Relaxed structures: P63/mcm Zr5Al3C(10-11) on P-3m1 Sm2O2Se(01-11)

2 cells of Zr5Al3C(10-11) on 5 of Sm2O2Se(01-11), with [2-1-1-3] along [10-1-1]; the film is strained by +4.4% and −4.1% in the plane and −0.3% along its normal. The learned potential PET-MAD placed the film on the substrate, for up to three pairs of terminations. DFT then relaxed up to 6 Å on each side of the interface, with the rest of the substrate held and the rest of the film rigid, and the same atoms of each slab alone.

The interface (36 Al, 12 C, 60 O, 30 Se, 60 Sm and 60 Zr atoms), relaxed in r2SCAN+rVV10:
258
Lattice="5.8902 7.7195 0 -13.7438 7.7195 0 0 0 43.2" pbc="T T F"
O -3.928 3.087 6.58
O -0.001 3.087 6.58
O -9.818 10.806 6.58
O -5.891 10.806 6.58
O -1.964 10.806 6.58
Se -9.817 7.395 6.999
Se -5.89 7.395 6.999
Se -1.963 7.395 6.999
Se 1.963 7.395 6.999
Se -7.853 15.115 6.999
Sm -1.965 2.127 7.102
Sm -11.782 9.847 7.102
Sm -7.855 9.847 7.102
Sm -3.928 9.847 7.102
Sm -0.002 9.847 7.102
Sm -7.855 5.106 7.457
Sm -3.928 5.106 7.457
Sm -0.001 5.106 7.457
Sm -9.818 12.826 7.457
Sm -5.891 12.826 7.457
O -5.891 4.166 8.153
O -1.964 4.166 8.153
O 1.963 4.166 8.153
O -7.854 11.886 8.153
O -3.927 11.886 8.153
O -1.962 1.567 9.27
O -11.779 9.287 9.27
O -7.852 9.287 9.27
O -3.925 9.287 9.27
O 0.002 9.287 9.27
Sm -0.001 0.562 9.941
Sm -9.817 8.282 9.941
Sm -5.891 8.282 9.941
Sm -1.964 8.282 9.941
Sm 1.963 8.282 9.941
Se -7.855 5.965 10.157
Se -3.928 5.965 10.157
Se -0.001 5.965 10.157
Se 3.925 5.965 10.157
Se -5.891 13.685 10.157
Sm -5.889 3.622 10.298
Sm -1.962 3.622 10.298
Sm 1.965 3.622 10.298
Sm -7.852 11.341 10.298
Sm -3.925 11.341 10.298
O -3.925 2.641 10.973
O 0.002 2.641 10.973
O -9.815 10.36 10.973
O -5.888 10.36 10.973
O -1.962 10.36 10.973
O 0 0.104 12.166
O -9.817 7.823 12.166
O -5.89 7.823 12.166
O -1.963 7.823 12.166
O 1.963 7.823 12.166
Sm -11.78 6.793 12.923
Sm -7.854 6.793 12.923
Sm -3.927 6.793 12.923
Sm 0 6.793 12.923
Sm 3.927 6.793 12.923
Se -5.89 4.494 13.058
Se -1.963 4.494 13.058
Se 1.963 4.494 13.058
Se -7.854 12.214 13.058
Se -3.927 12.214 13.058
Sm 0 2.196 13.193
Sm -9.817 9.915 13.193
Sm -5.89 9.915 13.193
Sm -1.963 9.915 13.193
Sm 1.963 9.915 13.193
O -1.963 1.165 13.95
O -11.78 8.885 13.95
O -7.854 8.885 13.95
O -3.927 8.885 13.95
O 0 8.885 13.95
O -7.854 6.325 15.219
O -3.927 6.325 15.219
O 0 6.325 15.219
O 3.927 6.325 15.219
O -5.89 14.045 15.219
Sm -5.89 5.295 15.976
Sm -1.963 5.295 15.976
Sm 1.963 5.295 15.976
Sm -7.854 13.014 15.976
Sm -3.927 13.014 15.976
Se -3.927 2.996 16.111
Se 0 2.996 16.111
Se -9.817 10.716 16.111
Se -5.89 10.716 16.111
Se -1.963 10.716 16.111
Sm -11.78 8.417 16.245
Sm -7.854 8.417 16.245
Sm -3.927 8.417 16.245
Sm 0 8.417 16.245
Sm 3.927 8.417 16.245
O -9.817 7.387 17.003
O -5.89 7.387 17.003
O -1.963 7.387 17.003
O 1.963 7.387 17.003
O -7.854 15.106 17.003
O 1.971 4.818 18.245
O -7.826 12.558 18.247
O -2.015 4.841 18.275
O -5.869 4.859 18.277
O -3.925 12.566 18.266
Sm -9.811 11.52 18.936
Sm -5.898 11.533 19.01
Sm -1.935 11.551 19.018
Sm -3.919 3.833 19.071
Sm -0.025 3.907 19.07
Se -11.786 9.2 19.118
Se 0.016 9.241 19.116
Se -1.937 1.533 19.236
Se -7.869 9.185 19.189
Se -3.925 9.236 19.161
Sm -9.804 6.894 19.265
Sm -5.855 6.936 19.323
Sm -1.968 6.912 19.338
Sm 1.938 6.944 19.279
Sm -7.861 14.67 19.263
O 3.937 5.926 19.92
O 0.005 6.002 19.855
O -5.901 13.692 20.031
O -7.832 5.965 20.068
O -3.958 5.894 20.168
O -9.827 10.999 21.138
O -6.034 11.036 21.233
O -1.831 11.004 21.194
O -3.89 3.348 21.357
O -0.004 3.507 21.409
Sm 0.049 9.891 21.921
Sm -11.894 10.009 21.856
Sm -7.904 10.062 22.035
Sm -3.878 10.168 21.968
Sm 3.849 5.44 22.125
Sm -1.928 2.481 22.156
O -3.911 12.399 22.204
Sm -7.807 5.435 22.348
Se -1.887 7.594 22.281
Sm -5.931 13.107 22.265
Se -5.876 7.815 22.371
Se -0.027 0.015 22.503
Sm -3.983 5.348 22.53
Se 2.04 7.665 22.469
O -7.994 12.201 22.866
O -5.977 4.253 23.022
O 2.257 4.191 23.065
Sm 0.194 5.286 23.174
O -2.002 4.482 23.346
Se -9.924 8.13 23.257
Al -8.118 12.638 24.625
Zr -10.788 10.617 24.666
Zr -0.697 10.926 24.77
Al -3.85 2.23 24.884
Zr -2.03 7.734 24.947
Zr 4.188 8.106 24.885
Al 0.269 2.438 24.998
Zr -5.653 8.524 25.034
Al -3.51 10.408 25.039
Zr -11.993 7.464 25.055
Zr -1.933 4.295 25.538
Al 3.256 5.665 25.62
C -0.582 6.075 25.632
Al -6.639 5.98 25.652
C -10.448 6.065 25.965
Zr -8.925 7.792 26.136
Zr -5.789 11.975 26.073
Zr 0.935 7.691 26.172
Al -4.064 6.303 26.319
Al -7.995 13.998 26.828
Zr -9.167 11.214 26.912
Zr -5.289 3.703 26.961
Zr 1.043 4.638 26.991
Al -11.204 9.357 27.149
Al -1.282 9.382 27.145
Zr -2.865 12.508 27.054
Zr -0.216 1.296 27.444
Al -2.957 1.957 27.415
Zr -4.06 9.02 27.459
Al -6.828 9.653 27.593
Zr -1.371 6.654 28.01
C 0.921 6.708 28.149
Zr -11.178 6.674 28.172
C -8.876 6.795 28.189
Zr 3.24 6.849 28.365
Zr -6.553 6.891 28.376
Al -0.995 3.793 28.742
Zr -3.767 4.54 28.86
Al -4.853 11.545 28.868
Zr -7.681 12.147 29.003
Zr -8.977 8.838 29.315
Zr 0.846 8.818 29.315
Al -6.551 4.201 29.427
Al -10.502 11.896 29.367
Zr 1.309 2.177 29.704
Zr -2.573 9.894 29.676
Al -3.798 7.305 29.834
Al -7.78 15.002 29.772
Zr -8.849 5.738 30.291
Zr 0.968 5.738 30.291
C -7.4 7.497 30.42
C 2.417 7.497 30.42
Zr -2.027 1.541 30.55
Zr -5.954 9.261 30.55
Al -10.96 7.737 31.04
Al -1.143 7.737 31.04
Zr -2.309 5.123 31.169
Zr -6.235 12.843 31.169
Al -4.294 3.169 31.515
Zr -5.779 6.147 31.527
Zr 4.038 6.147 31.527
Al -8.221 10.889 31.515
Zr -10.982 10.524 31.898
Zr -1.165 10.524 31.898
Al -0.04 3.442 32.007
Al -3.967 11.161 32.007
Zr -8.22 8.143 32.516
Zr 1.597 8.143 32.516
C -5.922 8.226 32.616
C 3.895 8.226 32.616
Zr 0.305 0.582 32.715
Zr -3.622 8.301 32.715
Zr -0.842 5.934 33.345
Zr -4.769 13.654 33.345
Al -7.858 5.317 33.353
Al 1.959 5.317 33.353
Zr -2.126 2.576 33.717
Al -3.609 5.512 33.725
Zr -6.053 10.296 33.717
Al -7.536 13.231 33.725
Zr -5.583 3.558 34.098
Zr -9.51 11.277 34.098
Al -10.672 8.693 34.192
Al -0.855 8.693 34.192
Zr -5.894 7.164 34.654
Zr 3.923 7.164 34.654
C -0.488 1.192 34.785
C -4.414 8.912 34.785
Zr 0.928 2.99 34.905
Zr -2.999 10.709 34.905
Al -7.96 9.28 35.591
Al 1.857 9.28 35.591
Zr -9.138 6.72 35.684
Zr 0.679 6.72 35.684
Zr -12.64 7.529 35.803
Zr -2.824 7.529 35.803
Al -1.363 4.633 35.851
Al -5.289 12.352 35.851
Al -6.995 4.879 36.212
Al 2.822 4.879 36.212
Zr -4.153 4.44 36.306
Zr -8.08 12.16 36.306
Zr -1.091 1.808 36.766
Zr -5.017 9.528 36.766
Zr -10.623 9.812 36.947
Zr -0.806 9.812 36.947
C 1.077 1.71 36.955
C -2.85 9.43 36.955

The strained slab of P63/mcm Zr5Al3C(10-11) alone (36 Al, 12 C and 60 Zr atoms), relaxed in r2SCAN+rVV10:
108
Lattice="5.8902 7.7195 0 -13.7438 7.7195 0 0 0 25.6" pbc="T T F"
Al -8.154 13.207 6.545
Zr -0.739 10.578 6.81
Zr -10.559 10.661 6.773
Al -3.657 2.405 6.906
Al -3.533 10.411 6.93
Al 0.421 2.673 7.009
Zr -11.893 7.519 7.24
Zr -2.047 7.626 7.231
Zr 4.358 8.283 7.214
Zr -5.7 8.575 7.438
Al 3.182 5.786 7.565
Al -6.581 5.903 7.58
C -10.393 6.121 8.022
C -0.607 6.173 7.985
Zr -1.847 4.36 8.116
Zr -5.818 12.07 8.127
Zr -8.846 7.815 8.324
Zr 0.979 7.805 8.283
Al -4.074 6.425 8.794
Zr -9.02 11.375 8.797
Zr -5.251 3.754 8.911
Al -7.918 14.132 8.993
Zr 1.093 4.773 9.132
Zr -2.854 12.519 9.117
Al -1.206 9.442 9.295
Al -11.024 9.485 9.279
Zr -0.069 1.496 9.531
Zr -4.006 9.208 9.487
Al -2.916 2.013 9.577
Al -6.811 9.759 9.772
Zr -11.131 6.742 10.287
Zr -1.32 6.739 10.252
C -8.834 6.811 10.297
C 0.973 6.804 10.285
Zr -6.531 6.934 10.464
Zr 3.283 6.926 10.467
Al -0.97 3.906 10.905
Al -4.871 11.627 10.949
Zr -3.778 4.488 11.052
Zr -7.708 12.2 11.135
Al -6.57 4.195 11.445
Al -10.506 11.89 11.365
Zr -8.941 8.895 11.468
Zr 0.887 8.889 11.451
Zr 1.273 2.212 11.8
Zr -2.603 9.915 11.798
Al -3.821 7.315 11.855
Al -7.75 15.032 11.855
Zr -8.809 5.789 12.405
Zr 1.008 5.789 12.405
C -7.361 7.548 12.534
C 2.456 7.548 12.534
Zr -1.987 1.593 12.665
Zr -5.914 9.312 12.665
Al -10.92 7.789 13.154
Al -1.103 7.789 13.154
Zr -2.269 5.175 13.284
Zr -6.196 12.894 13.284
Al -4.255 3.22 13.629
Zr -5.739 6.198 13.641
Zr 4.078 6.198 13.641
Al -8.181 10.94 13.629
Zr -10.943 10.575 14.012
Zr -1.126 10.575 14.012
Al -0.001 3.493 14.121
Al -3.928 11.212 14.121
Zr -8.18 8.194 14.63
Zr 1.637 8.194 14.63
C -5.882 8.277 14.731
C 3.935 8.277 14.731
Zr 0.344 0.633 14.829
Zr -3.582 8.352 14.829
Al -7.818 5.368 15.467
Al 1.999 5.368 15.467
Zr -10.619 5.986 15.459
Zr -0.802 5.986 15.459
Zr -2.086 2.628 15.832
Al -3.569 5.563 15.839
Zr -6.013 10.347 15.832
Al -7.496 13.282 15.839
Zr -5.543 3.609 16.212
Zr -9.47 11.329 16.212
Al -10.632 8.744 16.306
Al -0.815 8.744 16.306
Zr -5.854 7.215 16.768
Zr 3.963 7.215 16.768
C -0.448 1.244 16.899
C -4.375 8.963 16.899
Zr 0.967 3.041 17.019
Zr -2.959 10.761 17.019
Al -7.92 9.332 17.705
Al 1.897 9.332 17.705
Zr -9.098 6.771 17.798
Zr 0.719 6.771 17.798
Zr -12.601 7.58 17.917
Zr -2.784 7.58 17.917
Al -1.323 4.684 17.965
Al -5.25 12.403 17.965
Al -6.955 4.93 18.326
Al 2.862 4.93 18.326
Zr -4.114 4.491 18.42
Zr -8.04 12.211 18.42
Zr -1.051 1.86 18.88
Zr -4.978 9.579 18.88
C 1.117 1.762 19.069
C -2.81 9.481 19.069
Zr -10.583 9.864 19.061
Zr -0.766 9.864 19.061

The interface (36 Al, 12 C, 60 O, 30 Se, 60 Sm and 60 Zr atoms), relaxed in r2SCAN+rVV10:
258
Lattice="5.8902 7.7195 0 -13.7438 7.7195 0 0 0 43.2" pbc="T T F"
O -3.928 3.087 6.607
O -0.001 3.087 6.607
O -9.818 10.806 6.607
O -5.891 10.806 6.607
O -1.964 10.806 6.607
Se -9.817 7.395 7.026
Se -5.89 7.395 7.026
Se -1.963 7.395 7.026
Se 1.963 7.395 7.026
Se -7.853 15.115 7.026
Sm -1.965 2.127 7.129
Sm -11.782 9.847 7.129
Sm -7.855 9.847 7.129
Sm -3.928 9.847 7.129
Sm -0.002 9.847 7.129
Sm -7.855 5.106 7.485
Sm -3.928 5.106 7.485
Sm -0.001 5.106 7.485
Sm -9.818 12.826 7.485
Sm -5.891 12.826 7.485
O -5.891 4.166 8.18
O -1.964 4.166 8.18
O 1.963 4.166 8.18
O -7.854 11.886 8.18
O -3.927 11.886 8.18
O -1.962 1.567 9.298
O -11.779 9.287 9.298
O -7.852 9.287 9.298
O -3.925 9.287 9.298
O 0.002 9.287 9.298
Sm -0.001 0.562 9.968
Sm -9.817 8.282 9.968
Sm -5.891 8.282 9.968
Sm -1.964 8.282 9.968
Sm 1.963 8.282 9.968
Se -7.855 5.965 10.184
Se -3.928 5.965 10.184
Se -0.001 5.965 10.184
Se 3.925 5.965 10.184
Se -5.891 13.685 10.184
Sm -5.889 3.622 10.325
Sm -1.962 3.622 10.325
Sm 1.965 3.622 10.325
Sm -7.852 11.341 10.325
Sm -3.925 11.341 10.325
O -3.925 2.641 11
O 0.002 2.641 11
O -9.815 10.36 11
O -5.888 10.36 11
O -1.962 10.36 11
O 0 0.104 12.193
O -9.817 7.823 12.193
O -5.89 7.823 12.193
O -1.963 7.823 12.193
O 1.963 7.823 12.193
Sm -11.78 6.793 12.95
Sm -7.854 6.793 12.95
Sm -3.927 6.793 12.95
Sm 0 6.793 12.95
Sm 3.927 6.793 12.95
Se -5.89 4.494 13.085
Se -1.963 4.494 13.085
Se 1.963 4.494 13.085
Se -7.854 12.214 13.085
Se -3.927 12.214 13.085
Sm 0 2.196 13.22
Sm -9.817 9.915 13.22
Sm -5.89 9.915 13.22
Sm -1.963 9.915 13.22
Sm 1.963 9.915 13.22
O -1.963 1.165 13.977
O -11.78 8.885 13.977
O -7.854 8.885 13.977
O -3.927 8.885 13.977
O 0 8.885 13.977
O -7.854 6.325 15.246
O -3.927 6.325 15.246
O 0 6.325 15.246
O 3.927 6.325 15.246
O -5.89 14.045 15.246
Sm -5.89 5.295 16.003
Sm -1.963 5.295 16.003
Sm 1.963 5.295 16.003
Sm -7.854 13.014 16.003
Sm -3.927 13.014 16.003
Se -3.927 2.996 16.138
Se 0 2.996 16.138
Se -9.817 10.716 16.138
Se -5.89 10.716 16.138
Se -1.963 10.716 16.138
Sm -11.78 8.417 16.273
Sm -7.854 8.417 16.273
Sm -3.927 8.417 16.273
Sm 0 8.417 16.273
Sm 3.927 8.417 16.273
O -9.817 7.387 17.03
O -5.89 7.387 17.03
O -1.963 7.387 17.03
O 1.963 7.387 17.03
O -7.854 15.106 17.03
O -5.885 4.86 18.273
O -1.936 4.867 18.291
O 1.955 4.857 18.278
O -3.906 12.549 18.272
O -7.885 12.555 18.296
Sm -0.007 3.839 19.007
Sm -5.869 11.514 18.963
Sm -9.829 11.554 19.044
Sm -3.93 3.887 19.123
Sm -1.928 11.57 19.148
Se -1.975 1.511 19.225
Sm -9.855 6.958 19.248
Se -11.811 9.229 19.157
Se -7.845 9.196 19.161
Se -3.908 9.211 19.246
Se 0.056 9.249 19.201
Sm 2.01 6.941 19.279
Sm -1.896 7.012 19.251
Sm -5.892 6.841 19.419
Sm -7.916 14.637 19.351
O -5.893 13.65 19.946
O -8.002 6.001 20.038
O -3.751 6.058 20.033
O 3.862 5.906 20.131
O 0.046 6.013 20.061
O 0.017 3.389 21.231
O -5.876 4.782 21.159
O -9.832 10.973 21.237
O -5.836 11.036 21.184
O -3.666 3.369 21.349
O -2.155 11.015 21.435
Sm -11.743 9.959 21.947
Sm -7.897 9.956 21.938
Sm 0.059 10.293 21.98
Sm -1.792 2.39 22.125
Sm -5.836 13.156 22.139
Sm -4.007 5.54 22.228
Sm -4.075 10.047 22.152
Sm -7.773 5.48 22.266
Sm 0.021 5.509 22.271
Se -7.856 15.387 22.32
Se -5.934 7.787 22.485
Sm 3.962 5.275 22.592
Se -9.873 7.712 22.699
O -7.679 12.12 22.713
O 1.855 4.425 22.799
O -1.964 4.599 23.137
Se -1.798 8.021 23.067
Se 2.049 8.218 23.216
O -3.908 12.178 23.217
C -5.819 3.497 24.238
C -9.719 11.055 24.393
Zr -3.615 3.472 24.638
Zr -2.156 11.023 24.668
Zr -7.596 11.422 24.678
Zr 1.736 3.617 24.782
Zr -1.475 5.829 24.988
Zr -4.351 13.454 25.029
Al -7.733 14.24 25.187
Zr -6.237 8.395 25.261
Al -4.266 6.313 25.449
Zr 0.098 8.889 25.407
Zr -9.754 9.176 25.442
Al -7.656 6.02 25.595
Zr 3.656 8.105 25.552
Al 1.312 6.211 25.689
Al -4.957 10.715 25.912
Al -1.117 2.941 25.979
C -1.412 10.211 26.538
Zr -9.909 12.345 26.505
Zr -5.832 4.202 26.587
C -11.251 10.449 26.653
Zr -2.984 8.59 26.8
Zr -12.747 8.75 26.806
Al -3.806 2.297 27.214
Al -7.746 10.194 27.277
Zr -6.38 12.806 27.29
Zr -2.643 5.002 27.397
Al -0.608 6.976 27.584
Al -10.442 7.114 27.63
Zr -3.036 11.755 27.659
Zr 0.812 4.055 27.801
Al 5.009 6.805 28.012
Zr -7.714 7.434 27.981
Al -4.947 6.729 28.085
Zr 2.209 7.345 28.096
Zr -0.658 9.685 28.701
Zr -10.456 9.795 28.707
C 0.973 1.965 28.819
C -2.957 9.671 28.778
Zr -1.338 1.852 28.928
Zr -5.256 9.59 28.904
Al -6.89 4.918 29.359
Zr -4.117 4.218 29.537
Al 2.911 4.871 29.455
Zr -8.042 12.013 29.541
Al -1.329 4.605 29.903
Zr -12.634 7.58 29.891
Zr -2.817 7.58 29.891
Al -5.256 12.325 29.903
Zr -9.16 6.557 30.251
Zr 0.657 6.557 30.251
Al -7.998 9.17 30.377
Al 1.819 9.17 30.377
Zr 0.937 2.973 30.867
Zr -2.99 10.693 30.867
C -0.512 1.214 30.996
C -4.439 8.934 30.996
Zr -5.885 7.17 31.126
Zr 3.932 7.17 31.126
Al -10.696 8.694 31.616
Al -0.879 8.694 31.616
Zr -5.604 3.588 31.745
Zr -9.53 11.307 31.745
Zr -2.106 2.57 32.095
Al -3.628 5.554 32.106
Zr -6.033 10.29 32.095
Al -7.555 13.273 32.106
Zr -0.834 5.889 32.499
Zr -4.76 13.609 32.499
Al -7.847 5.292 32.573
Al 1.97 5.292 32.573
Zr 0.301 0.571 33.074
Zr -3.625 8.29 33.074
C -5.949 8.214 33.211
C 3.868 8.214 33.211
Zr -8.228 8.144 33.272
Zr 1.589 8.144 33.272
Al -0.056 3.38 33.949
Zr -11.005 10.497 33.865
Zr -1.189 10.497 33.865
Al -3.982 11.099 33.949
Al -4.302 3.205 34.322
Zr -5.791 6.165 34.33
Zr 4.026 6.165 34.33
Al -8.229 10.924 34.322
Zr -2.288 5.144 34.672
Al -10.946 7.755 34.743
Al -1.129 7.755 34.743
Zr -6.215 12.863 34.672
Zr -2.034 1.48 35.258
Zr -5.961 9.2 35.258
Zr -8.712 5.691 35.427
Zr 1.105 5.691 35.427
C -7.532 7.538 35.515
C 2.285 7.538 35.515
Al -3.707 7.244 35.929
Al -7.634 14.963 35.929
Zr 1.314 2.079 36.227
Zr -2.613 9.799 36.227
Al -6.358 3.963 36.304
Zr -8.936 8.986 36.312
Zr 0.881 8.986 36.312
Al -10.285 11.682 36.304
Al -0.801 3.817 36.689
Al -4.728 11.537 36.689
Zr -3.657 4.319 36.834
Zr -7.584 12.038 36.834

The strained slab of P63/mcm Zr5Al3C(10-11) alone (36 Al, 12 C and 60 Zr atoms), relaxed in r2SCAN+rVV10:
108
Lattice="5.8902 7.7195 0 -13.7438 7.7195 0 0 0 25.6" pbc="T T F"
C -9.653 10.914 6.594
C 0.165 10.914 6.594
Zr -3.674 3.605 6.658
Zr -7.601 11.325 6.658
Zr 1.927 3.316 6.769
Zr -2 11.035 6.769
Zr -1.086 5.958 7.283
Zr -5.012 13.677 7.284
Al -4.032 6.37 7.381
Al -7.958 14.089 7.381
Al -8.097 6.133 7.593
Al 1.719 6.133 7.594
Zr -9.653 9.022 7.752
Zr 0.164 9.022 7.752
Zr -6.133 8.292 7.88
Zr 3.684 8.291 7.88
Al -1.006 3.104 7.951
Al -4.932 10.824 7.95
Zr -5.898 4.493 8.659
C -11.254 10.4 8.739
C -1.437 10.4 8.739
Zr -9.825 12.213 8.659
Zr -12.713 8.661 8.929
Zr -2.896 8.661 8.929
Al -3.809 2.468 9.394
Al -7.736 10.187 9.394
Zr -2.558 5.034 9.462
Zr -6.484 12.753 9.462
Zr 0.889 4.066 9.845
Zr -3.038 11.785 9.845
Al -10.474 7.054 9.868
Al -0.656 7.054 9.868
Zr -7.69 7.413 10.144
Zr 2.127 7.413 10.145
Al -4.865 6.808 10.206
Al 4.952 6.808 10.206
Zr -10.442 9.806 10.85
Zr -0.625 9.806 10.849
C 0.997 2.011 10.937
C -2.93 9.73 10.937
Zr -1.291 1.903 11.034
Zr -5.218 9.623 11.034
Al -6.862 4.954 11.535
Al 2.955 4.954 11.536
Zr -4.071 4.33 11.685
Zr -7.998 12.05 11.685
Zr -12.599 7.642 12.041
Zr -2.782 7.642 12.041
Al -1.295 4.667 12.053
Al -5.222 12.387 12.053
Zr -9.126 6.619 12.4
Zr 0.691 6.619 12.4
Al -7.964 9.232 12.527
Al 1.853 9.232 12.527
Zr 0.971 3.035 13.016
Zr -2.956 10.755 13.016
C -0.478 1.276 13.146
C -4.404 8.996 13.146
Zr -5.851 7.232 13.276
Zr 3.966 7.232 13.276
Al -10.662 8.756 13.765
Al -0.845 8.756 13.765
Zr -5.569 3.65 13.895
Zr -9.496 11.37 13.895
Zr -2.072 2.632 14.244
Zr -5.999 10.352 14.244
Al -3.594 5.616 14.256
Al -7.52 13.335 14.256
Zr -0.799 5.951 14.649
Zr -4.726 13.671 14.649
Al -7.813 5.354 14.723
Al 2.004 5.354 14.723
Zr 0.336 0.633 15.223
Zr -3.591 8.353 15.223
Zr -8.194 8.206 15.422
Zr 1.623 8.206 15.422
C -5.915 8.276 15.36
C 3.902 8.276 15.36
Zr -10.971 10.559 16.014
Zr -1.154 10.559 16.014
Al -0.021 3.442 16.099
Al -3.948 11.161 16.099
Al -4.268 3.267 16.471
Zr -5.757 6.228 16.479
Zr 4.06 6.228 16.479
Al -8.195 10.986 16.471
Zr -2.254 5.206 16.821
Zr -6.181 12.925 16.821
Al -10.912 7.818 16.892
Al -1.095 7.818 16.892
Zr -2 1.542 17.407
Zr -5.927 9.262 17.407
Zr -8.678 5.754 17.577
Zr 1.139 5.754 17.577
C -7.498 7.6 17.664
C 2.319 7.6 17.664
Al -3.673 7.306 18.079
Al -7.6 15.025 18.079
Zr 1.348 2.141 18.376
Zr -2.579 9.861 18.376
Al -6.324 4.025 18.453
Zr -8.902 9.048 18.461
Zr 0.915 9.048 18.461
Al -10.251 11.744 18.453
Al -0.767 3.88 18.839
Al -4.694 11.599 18.839
Zr -3.623 4.381 18.983
Zr -7.55 12.1 18.983
